Relaxed point defects in SnHfO4 (P2/c)

Each is one defect in a periodic cell, named by the atoms that it adds and removes. Nearby atoms may have rearranged, and its site needn't be the most stable one. Unless it was free, the lattice is the bulk crystal's, which may come from another functional.

Sn in place of one O atom (Hf16O63Sn17, charge -2), loosely relaxed in r2SCAN:
96
Lattice="9.657 -5.7399 0.0321 -9.657 -5.7399 -0.0321 0.2382 -5.7399 -10.467" pbc="T T T"
O -5.688 -12.087 -10.075
O 3.959 -12.021 -10.096
O -1.09 -9.205 -10.056
O -0.922 -6.322 -10.141
O -1.074 -14.957 -10.049
O -0.885 -12.092 -10.015
O -5.907 -9.191 -10.043
O 3.758 -9.196 -10.024
Hf 2.604 -13.246 -9.261
Hf -2.214 -13.383 -9.155
Sn -4.594 -10.505 -9.212
Hf -2.23 -7.574 -9.229
Sn 0.249 -16.227 -9.148
Sn 0.195 -10.485 -9.129
Sn 5.049 -10.472 -9.141
Hf 2.6 -7.613 -9.142
O 1.257 -6.369 -8.489
O 1.572 -14.888 -8.292
O -3.516 -12.092 -8.267
O -3.31 -9.22 -8.341
O 1.292 -12.085 -8.236
O 6.178 -12.033 -8.243
O 1.507 -9.22 -8.246
O 6.319 -9.179 -8.237
O -5.796 -7.775 -7.646
O -5.624 -10.742 -7.476
O -1.241 -8.069 -7.513
O -0.983 -5.053 -7.532
O -1.113 -13.729 -7.44
O -0.919 -10.848 -7.427
O 3.949 -10.8 -7.441
O 3.594 -7.912 -7.333
Hf -6.824 -9.221 -6.73
Hf -2.318 -9.619 -6.578
Sn -4.595 -6.582 -6.551
Sn 0.162 -12.459 -6.533
Hf 2.546 -9.609 -6.47
Hf 7.418 -9.576 -6.5
Sn -0.077 -6.842 -6.532
Sn 4.99 -6.68 -6.526
O 1.531 -13.711 -5.67
O -3.413 -8.008 -5.71
O 6.333 -7.943 -5.701
O 1.284 -11.003 -5.617
O -3.576 -10.858 -5.624
O 6.052 -10.779 -5.602
Sn 1.858 -5.572 -5.459
O 1.329 -8.438 -5.435
O -0.98 -12.095 -4.837
O -1.259 -9.253 -4.829
O 3.66 -9.292 -4.771
O -5.935 -9.169 -4.828
O 8.359 -9.146 -4.759
O -5.766 -6.387 -4.844
O -1.317 -6.325 -4.803
O 4.184 -6.603 -4.637
Sn 0.127 -10.494 -3.973
Sn -4.726 -10.555 -3.923
Sn 4.932 -10.536 -3.87
Hf -2.382 -7.681 -3.906
Hf 2.464 -7.714 -3.857
Hf -7.138 -7.632 -3.888
Hf 7.305 -7.576 -3.92
Sn -0.029 -4.766 -3.837
O 1.176 -12.105 -3.02
O -3.483 -9.262 -3.002
O 6.207 -9.2 -3.016
O -3.667 -6.368 -2.997
O 1.381 -9.306 -2.944
O 6.105 -6.286 -2.873
O 1.418 -3.384 -2.922
O 1.151 -6.535 -2.772
O -1.023 -10.843 -2.261
O -6.062 -8.003 -2.173
O -1.335 -8.012 -2.164
O -5.871 -5.152 -2.209
O 3.763 -5.12 -2.214
O -1.276 -2.238 -2.203
O 3.585 -8.025 -2.1
O -1.072 -5.106 -2.116
Hf -2.361 -9.658 -1.315
Hf 2.473 -9.627 -1.268
Sn -4.783 -6.724 -1.296
Sn 4.85 -6.68 -1.304
Hf 2.427 -3.879 -1.271
Hf -2.394 -3.819 -1.321
Sn 0.041 -0.951 -1.321
Sn -0.029 -6.752 -1.232
O 1.091 -10.836 -0.429
O 1.291 -8.054 -0.375
O -3.487 -8.01 -0.418
O 6.123 -7.991 -0.408
O -3.703 -5.117 -0.43
O 5.936 -5.109 -0.352
O 1.322 -2.257 -0.418
O 1.123 -5.147 -0.308

Sn in place of one O atom (Hf16O63Sn17, charge +3, atomic moments summing to 0.8 μB), loosely relaxed in r2SCAN:
96
Lattice="9.657 -5.7399 0.0321 -9.657 -5.7399 -0.0321 0.2382 -5.7399 -10.467" pbc="T T T"
O 4.015 -11.937 -10.239
O -0.889 -6.564 -10.156
O -5.728 -12.061 -10.076
O 3.793 -9.213 -10.055
O -1.186 -14.895 -10.05
O -1.144 -9.34 -10.042
O -0.715 -12.325 -9.938
O -5.96 -9.125 -9.924
Hf -2.462 -13.282 -9.258
Sn 5.122 -10.484 -9.197
Hf -2.254 -7.734 -9.152
Hf 2.672 -7.69 -9.163
Sn -4.666 -10.505 -9.138
Sn 0.219 -10.504 -9.142
Sn 0.168 -5.214 -9.149
Sn 0.459 -14.105 -8.975
Hf 3.034 -13.07 -9.016
O 6.058 -12.161 -8.292
O 1.566 -9.298 -8.264
O 6.353 -9.185 -8.267
O -3.61 -12.074 -8.203
O 1.311 -12.145 -8.218
O -3.342 -9.261 -8.247
O 1.3 -6.562 -8.152
O 3.816 -11.038 -7.603
O -1.049 -13.71 -7.526
O -5.846 -10.874 -7.472
O -0.905 -10.863 -7.437
O 3.728 -8.063 -7.406
O -5.915 -8.049 -7.353
O -1.15 -8.048 -7.435
O -1.036 -5.277 -7.392
Hf -2.252 -9.606 -6.508
Hf 2.607 -9.622 -6.529
Hf 7.413 -9.619 -6.522
Sn 0.129 -6.793 -6.451
Sn -4.616 -6.689 -6.524
Sn 4.943 -6.719 -6.481
Sn 0.145 -12.349 -6.425
Hf -7.02 -9.615 -6.424
O 1.456 -13.737 -5.701
O -3.632 -10.844 -5.663
O 6.031 -10.81 -5.65
O -3.34 -7.975 -5.651
O 6.336 -7.975 -5.686
O 1.204 -5.107 -5.672
O 1.253 -10.831 -5.578
O 1.479 -8.047 -5.617
O -5.808 -6.341 -4.863
O -1.179 -3.476 -4.856
O -1.009 -12.046 -4.797
O -6.019 -9.229 -4.801
O -1.189 -9.195 -4.791
O 3.645 -9.218 -4.789
O -0.969 -6.361 -4.772
O 3.827 -6.34 -4.805
Sn -4.686 -10.515 -3.939
Sn 0.105 -10.451 -3.874
Sn 4.913 -10.504 -3.897
Hf -7.151 -7.589 -3.946
Hf -2.324 -7.595 -3.893
Hf 2.537 -7.635 -3.884
Hf 7.352 -7.646 -3.922
Sn 0.108 -4.755 -3.934
O 1.167 -12.098 -3.072
O -3.411 -9.208 -3.065
O 1.407 -3.47 -3.051
O 6.217 -9.22 -3.042
O 6.051 -6.358 -3.04
O -3.67 -6.326 -3.016
O 1.223 -6.318 -3.019
O 1.399 -9.191 -2.944
O -1.024 -10.873 -2.199
O -6.122 -7.971 -2.226
O -1.24 -7.97 -2.167
O -5.871 -5.059 -2.196
O -1.043 -5.123 -2.217
O 3.847 -5.093 -2.235
O -1.267 -2.308 -2.215
O 3.562 -7.979 -2.129
Hf -2.352 -9.599 -1.358
Sn 0.073 -6.651 -1.357
Sn 4.949 -6.697 -1.366
Sn 0.071 -1.042 -1.39
Sn -4.856 -6.668 -1.339
Hf -2.412 -3.887 -1.336
Hf 2.479 -3.887 -1.319
Hf 2.455 -9.583 -1.226
O 1.14 -10.943 -0.461
O -3.59 -8.004 -0.491
O 6.124 -8.053 -0.413
O 1.1 -5.106 -0.382
O 6.041 -5.137 -0.395
O 1.354 -2.294 -0.42
O 1.345 -7.91 -0.291
O -3.67 -5.209 -0.322

Sn in place of one O atom (Hf16O63Sn17, charge +5, atomic moments summing to 0.7 μB), loosely relaxed in r2SCAN:
96
Lattice="9.657 -5.7399 0.0321 -9.657 -5.7399 -0.0321 0.2382 -5.7399 -10.467" pbc="T T T"
O 4.063 -12.077 -10.108
O -0.907 -6.572 -10.143
O -1.135 -15.029 -10.004
O -0.864 -12.269 -10.026
O -5.7 -12.145 -10.043
O -1.154 -9.34 -10.045
O 3.744 -9.286 -10.039
O -5.904 -9.201 -10.013
Hf -2.638 -13.205 -9.297
Sn 0.186 -13.804 -9.153
Sn 5.101 -10.525 -9.174
Hf -2.278 -7.737 -9.172
Sn -4.673 -10.538 -9.125
Sn 0.221 -10.465 -9.143
Hf 2.683 -7.754 -9.132
Sn 0.176 -5.231 -9.101
Hf 3.014 -13.289 -9.048
O 1.526 -15.027 -8.322
O 1.259 -12.273 -8.284
O 6.307 -9.144 -8.289
O 6.215 -12.055 -8.197
O -3.36 -9.259 -8.242
O 1.576 -9.344 -8.202
O -3.624 -12.043 -8.107
O 1.273 -6.611 -8.114
O -1.119 -13.691 -7.562
O 3.869 -11.021 -7.538
O -5.877 -10.891 -7.475
O -0.893 -10.855 -7.443
O -5.88 -8.063 -7.36
O 3.717 -8.076 -7.359
O -1.182 -7.993 -7.428
Hf 2.663 -9.695 -6.475
Hf -7.129 -9.633 -6.502
Hf -2.299 -9.633 -6.495
Sn -4.602 -6.7 -6.517
Sn 0.116 -12.361 -6.414
Hf 7.199 -9.408 -6.448
Sn 0.2 -6.973 -6.389
Sn 4.845 -6.659 -6.441
O 1.071 -5.135 -5.773
O 1.411 -13.74 -5.696
O 1.262 -10.885 -5.563
O -3.678 -10.834 -5.619
O 6.039 -10.797 -5.628
O -3.353 -8 -5.633
O 6.252 -7.934 -5.628
O 1.518 -8.147 -5.548
O 8.433 -9.173 -4.866
O -5.806 -6.346 -4.858
O -1.037 -6.347 -4.887
O -1.046 -12.049 -4.796
O -6.098 -9.242 -4.811
O -1.168 -9.188 -4.81
O 3.759 -6.329 -4.765
O 3.67 -9.236 -4.736
Hf -7.174 -7.609 -3.979
Sn 0.055 -4.743 -3.999
Sn -4.772 -10.488 -3.909
Sn 0.094 -10.48 -3.872
Sn 4.92 -10.541 -3.864
Hf -2.33 -7.616 -3.895
Hf 2.554 -7.674 -3.828
Hf 7.346 -7.609 -3.817
O -3.416 -9.234 -3.065
O 1.173 -6.338 -3.102
O 1.348 -3.488 -3.065
O 1.176 -12.096 -3.011
O 6.212 -9.23 -3.021
O -3.674 -6.357 -2.991
O 5.992 -6.354 -3.015
O 1.371 -9.219 -2.921
O -1.09 -5.144 -2.289
O -1.047 -10.923 -2.205
O -6.156 -8.01 -2.236
O -5.869 -5.094 -2.16
O 3.792 -5.132 -2.178
O -1.283 -2.338 -2.178
O -1.256 -8.01 -2.149
O 3.506 -8.01 -2.059
Hf -2.386 -9.664 -1.375
Sn 0.055 -6.635 -1.443
Sn 0.057 -1.061 -1.355
Sn -4.885 -6.731 -1.346
Sn 4.911 -6.728 -1.333
Hf -2.439 -3.942 -1.316
Hf 2.423 -3.879 -1.337
Hf 2.424 -9.654 -1.237
O -3.629 -8.099 -0.514
O 6.015 -5.176 -0.376
O 1.053 -5.138 -0.397
O -3.556 -2.364 -0.444
O 1.331 -2.309 -0.38
O 1.08 -10.93 -0.326
O 1.261 -7.948 -0.266
O -3.624 -5.351 -0.245

Sn in place of one O atom (Hf16O63Sn17, charge -1, atomic moments summing to 0.8 μB), loosely relaxed in r2SCAN:
96
Lattice="9.657 -5.7399 0.0321 -9.657 -5.7399 -0.0321 0.2382 -5.7399 -10.467" pbc="T T T"
O -5.695 -12.082 -10.077
O 3.967 -12.027 -10.097
O -1.087 -9.208 -10.056
O -0.92 -6.323 -10.112
O -1.062 -14.954 -10.025
O -0.871 -12.091 -10.032
O -5.915 -9.194 -10.044
O 3.764 -9.194 -10.025
Hf 2.59 -13.243 -9.28
Hf -2.197 -13.362 -9.151
Sn -4.597 -10.506 -9.217
Sn 5.061 -10.47 -9.152
Hf -2.241 -7.587 -9.239
Sn 0.255 -16.228 -9.124
Sn 0.201 -10.485 -9.132
Hf 2.596 -7.613 -9.136
O 1.27 -6.36 -8.462
O 1.591 -14.884 -8.273
O -3.511 -12.081 -8.261
O -3.319 -9.222 -8.339
O 1.3 -12.081 -8.232
O 6.196 -12.021 -8.244
O 1.511 -9.223 -8.238
O 6.33 -9.171 -8.245
O -5.783 -7.744 -7.667
O -5.611 -10.721 -7.466
O -1.26 -8.094 -7.519
O -0.951 -5.041 -7.48
O -1.12 -13.713 -7.425
O -0.924 -10.856 -7.436
O 3.971 -10.78 -7.437
O 3.605 -7.906 -7.34
Hf -6.757 -9.167 -6.729
Hf -2.331 -9.645 -6.581
Sn -4.572 -6.568 -6.553
Sn 0.172 -12.447 -6.531
Hf 2.568 -9.605 -6.473
Hf 7.407 -9.556 -6.507
Sn -0.144 -6.875 -6.506
Sn 4.991 -6.674 -6.536
O 1.542 -13.703 -5.668
O -3.415 -8.019 -5.709
O 6.288 -7.943 -5.662
O 1.268 -10.951 -5.61
O -3.593 -10.874 -5.6
O 6.07 -10.78 -5.592
Sn 1.827 -5.549 -5.552
O 1.401 -8.338 -5.455
O -5.765 -6.387 -4.856
O -0.983 -12.101 -4.841
O 3.673 -9.286 -4.754
O -5.945 -9.171 -4.82
O -1.238 -9.25 -4.845
O 8.37 -9.142 -4.768
O -1.313 -6.336 -4.785
O 3.971 -6.488 -4.725
Sn 0.099 -10.522 -3.951
Sn -4.74 -10.542 -3.909
Sn 4.943 -10.547 -3.866
Hf -2.387 -7.698 -3.9
Hf -7.138 -7.616 -3.876
Hf 7.317 -7.591 -3.907
Hf 2.463 -7.756 -3.824
Sn -0.024 -4.741 -3.839
O 1.163 -12.11 -3.004
O -3.467 -9.283 -2.992
O 1.389 -9.327 -2.953
O 6.226 -9.225 -3.014
O -3.664 -6.384 -2.992
O 6.01 -6.353 -2.949
O 1.421 -3.387 -2.927
O 1.171 -6.532 -2.829
O -1.054 -10.867 -2.252
O -6.056 -8.013 -2.175
O -1.31 -8.018 -2.169
O -5.875 -5.172 -2.214
O 3.751 -5.13 -2.21
O -1.281 -2.241 -2.19
O 3.588 -8.058 -2.107
O -1.049 -5.107 -2.122
Hf 2.474 -9.664 -1.253
Hf -2.348 -9.64 -1.286
Sn -4.781 -6.734 -1.29
Sn -0.011 -6.741 -1.257
Sn 4.842 -6.693 -1.305
Hf 2.432 -3.874 -1.265
Hf -2.392 -3.837 -1.316
Sn 0.03 -0.96 -1.297
O 1.077 -10.842 -0.419
O 1.296 -8.051 -0.408
O -3.477 -8.01 -0.412
O 6.118 -8.002 -0.419
O -3.702 -5.128 -0.427
O 5.943 -5.123 -0.375
O 1.319 -2.265 -0.411
O 1.138 -5.165 -0.315

Sn in place of one Hf atom (Hf15O64Sn17, charge -2), loosely relaxed in r2SCAN:
96
Lattice="9.657 -5.7399 0.0321 -9.657 -5.7399 -0.0321 0.2382 -5.7399 -10.467" pbc="T T T"
O 4.042 -11.913 -10.24
O -5.835 -9.335 -10.156
O -5.667 -12.145 -10.083
O -0.868 -12.109 -10.063
O -0.86 -6.394 -10.068
O -1.092 -14.971 -10.032
O -1.099 -9.235 -10.042
O 3.75 -9.189 -10.023
Sn 0.201 -16.286 -9.164
Hf -2.191 -13.365 -9.17
Sn 2.624 -13.238 -9.152
Sn -4.611 -10.547 -9.174
Sn 5.07 -10.512 -9.191
Hf -2.219 -7.624 -9.169
Hf 2.624 -7.612 -9.153
Sn 0.175 -10.512 -9.114
O -3.548 -12.133 -8.268
O -3.317 -9.232 -8.304
O 1.496 -9.189 -8.281
O 6.345 -9.236 -8.263
O 1.257 -6.405 -8.253
O 1.427 -15.075 -8.182
O 6.113 -12.11 -8.242
O 1.2 -11.916 -8.07
O -5.776 -10.906 -7.487
O 3.924 -10.838 -7.454
O -0.965 -5.143 -7.453
O -1.183 -13.73 -7.406
O -1.043 -10.839 -7.425
O -1.162 -7.98 -7.425
O 3.668 -8.01 -7.412
O -5.877 -8.095 -7.253
Hf -7.087 -9.576 -6.602
Hf 2.533 -9.637 -6.565
Sn -4.687 -6.678 -6.555
Sn 0.103 -12.427 -6.492
Hf -2.292 -9.562 -6.536
Hf 7.391 -9.608 -6.528
Sn 0.155 -6.694 -6.538
Sn 4.963 -6.717 -6.534
O -3.628 -10.842 -5.675
O -3.368 -7.953 -5.658
O 1.448 -8 -5.676
O 1.419 -13.733 -5.619
O 1.201 -10.829 -5.584
O 6.051 -10.844 -5.604
O 6.279 -7.992 -5.644
O 1.235 -5.134 -5.615
O -1.014 -12.102 -4.795
O -6.082 -9.257 -4.769
O -1.222 -9.23 -4.795
O 3.624 -9.233 -4.84
O -5.832 -6.359 -4.838
O -0.985 -6.361 -4.834
O 3.854 -6.391 -4.825
O -1.209 -3.504 -4.814
Sn -4.739 -10.514 -3.968
Sn 0.09 -10.515 -3.902
Sn 4.888 -10.521 -3.908
Hf 7.333 -7.658 -3.903
Hf -7.15 -7.645 -3.943
Hf -2.324 -7.604 -3.934
Hf 2.501 -7.645 -3.928
Sn 0.12 -4.781 -3.929
O 1.433 -9.255 -3.1
O -3.426 -9.23 -3.074
O 1.155 -12.131 -3.013
O 6.217 -9.244 -3.024
O -3.663 -6.361 -3.034
O 1.184 -6.359 -3.031
O 6.023 -6.362 -3.043
O 1.384 -3.493 -2.997
O -5.884 -5.135 -2.255
O 3.81 -5.088 -2.254
O -1.022 -10.844 -2.196
O -6.097 -8 -2.194
O -1.28 -7.954 -2.21
O 3.59 -7.993 -2.219
O -1.044 -5.106 -2.234
O -1.27 -2.253 -2.194
Hf -2.357 -9.564 -1.333
Hf 2.44 -9.575 -1.268
Sn -4.804 -6.694 -1.332
Sn 0.039 -6.679 -1.314
Sn 4.905 -6.687 -1.345
Hf -2.382 -3.869 -1.311
Hf 2.476 -3.898 -1.272
Sn 0.047 -0.977 -1.304
O 1.23 -8.094 -0.612
O 1.128 -10.906 -0.384
O -3.488 -7.982 -0.445
O 6.191 -7.991 -0.432
O -3.683 -5.144 -0.417
O 1.083 -5.097 -0.385
O 6.055 -5.102 -0.41
O 1.341 -2.271 -0.426
